Relaxed structures: Cmcm NiB(110) on P63/mmc Ru(10-10)

3 cells of NiB(110) on 3 of Ru(10-10), with [1-12] along [1-21-3]; the film is strained by +3.3% and −4.1% in the plane and +0.8% along its normal. The learned potential PET-MAD placed the film on the substrate, for up to three pairs of terminations. DFT then relaxed up to 6 Å on each side of the interface, with the rest of the substrate held and the rest of the film rigid, and the same atoms of each slab alone.

The interface (24 B, 24 Ni and 30 Ru atoms), relaxed in r2SCAN+rVV10:
78
Lattice="2.6992 4.2669 0 -5.3983 4.2669 0 0 0 34.56" pbc="T T F"
Ru -2.698 3.196 6.764
Ru 0.001 3.196 6.764
Ru -2.698 7.463 6.764
Ru -4.047 5.33 7.426
Ru -1.348 5.33 7.426
Ru 1.352 5.33 7.426
Ru -1.35 3.199 8.949
Ru 1.349 3.199 8.949
Ru -1.35 7.466 8.949
Ru 0 1.065 9.719
Ru -2.699 5.332 9.719
Ru 0 5.332 9.719
Ru -2.7 3.2 11.303
Ru -0.001 3.2 11.303
Ru -2.7 7.466 11.303
Ru -4.053 5.338 12.072
Ru -1.347 5.331 12.062
Ru 1.351 5.329 12.077
Ru -4.046 3.198 13.623
Ru -1.342 3.195 13.637
Ru 1.332 3.203 13.655
Ru 0 1.056 14.398
Ru -2.712 5.335 14.384
Ru 0.007 5.329 14.396
Ru -2.674 3.195 15.925
Ru 0.011 3.201 15.978
Ru -2.722 7.476 15.976
Ru -1.377 5.417 16.602
Ru -1.358 1.09 16.727
Ru -3.987 5.262 16.672
B 1.454 3.568 17.891
B -1.807 2.692 18.085
Ni -3.951 3.127 18.233
B -2.53 4.46 18.209
B -3.053 6.365 18.294
Ni 0.238 2.022 18.524
Ni -0.507 4.261 18.505
B 1.376 5.192 18.884
B -1.691 5.705 19.244
Ni -3.484 5.006 20.022
Ni 0.107 6.304 20.026
Ni 1.122 3.588 20.106
Ni -0.34 1.383 20.837
Ni -1.216 4.269 20.892
Ni -2.065 7.055 20.86
B -3.031 3.557 21.508
B -3.933 6.39 21.538
B 0.575 4.962 21.585
B -1.696 2.457 21.901
B 1.927 3.859 21.933
B -2.605 5.294 21.92
Ni 0.077 3.144 22.725
Ni -4.419 4.581 22.715
Ni -0.814 6.009 22.747
Ni -1.262 1.035 23.508
Ni -2.162 3.88 23.508
Ni -3.061 6.724 23.508
B 0.507 1.74 24.278
B -3.991 3.162 24.278
B -0.392 4.585 24.278
B 0.932 3.487 24.643
B -3.567 4.909 24.643
B 0.032 6.332 24.643
Ni -0.888 2.788 25.381
Ni -1.787 5.632 25.381
Ni -2.687 8.477 25.381
Ni -3.162 3.5 26.186
Ni 0.437 4.923 26.186
Ni -4.061 6.345 26.186
B -0.402 1.381 27.133
B -1.302 4.226 27.133
B -2.201 7.07 27.133
B 0.021 3.118 27.355
B -4.478 4.54 27.355
B -0.879 5.962 27.355
Ni -1.817 2.458 27.864
Ni 1.782 3.88 27.864
Ni -2.717 5.302 27.864

The strained slab of Cmcm NiB(110) alone (24 B and 24 Ni atoms), relaxed in r2SCAN+rVV10:
48
Lattice="2.6992 4.2669 0 -5.3983 4.2669 0 0 0 23.04" pbc="T T F"
Ni 0.619 1.708 6.753
Ni -3.88 3.131 6.753
Ni -0.281 4.554 6.753
B -1.22 1.055 7.251
B -2.119 3.897 7.251
B -3.02 6.743 7.25
B -0.828 2.774 7.411
B -1.732 5.617 7.405
B -2.632 8.462 7.404
Ni -2.529 2.089 8.409
Ni 1.069 3.511 8.409
Ni -3.429 4.933 8.409
Ni -0.297 1.39 9.24
Ni -1.196 4.234 9.24
Ni -2.097 7.079 9.24
B -3.028 3.528 9.976
B 0.571 4.95 9.976
B -3.928 6.373 9.976
B -1.705 2.419 10.332
B 1.894 3.841 10.332
B -2.604 5.263 10.332
Ni 0.066 3.13 11.133
Ni -4.433 4.552 11.133
Ni -0.834 5.974 11.133
Ni -1.261 1.034 11.916
Ni -2.161 3.879 11.916
Ni -3.06 6.723 11.916
B 0.508 1.739 12.686
B -3.99 3.162 12.686
B -0.391 4.584 12.686
B 0.933 3.486 13.05
B -3.566 4.909 13.05
B 0.033 6.331 13.05
Ni -0.887 2.787 13.789
Ni -1.786 5.632 13.789
Ni -2.686 8.476 13.789
Ni -3.161 3.5 14.594
Ni 0.438 4.922 14.594
Ni -4.06 6.344 14.594
B -0.401 1.381 15.541
B -1.301 4.225 15.541
B -2.2 7.07 15.541
B 0.022 3.117 15.763
B -4.477 4.539 15.763
B -0.878 5.962 15.763
Ni -1.816 2.457 16.272
Ni 1.783 3.879 16.272
Ni -2.716 5.301 16.272
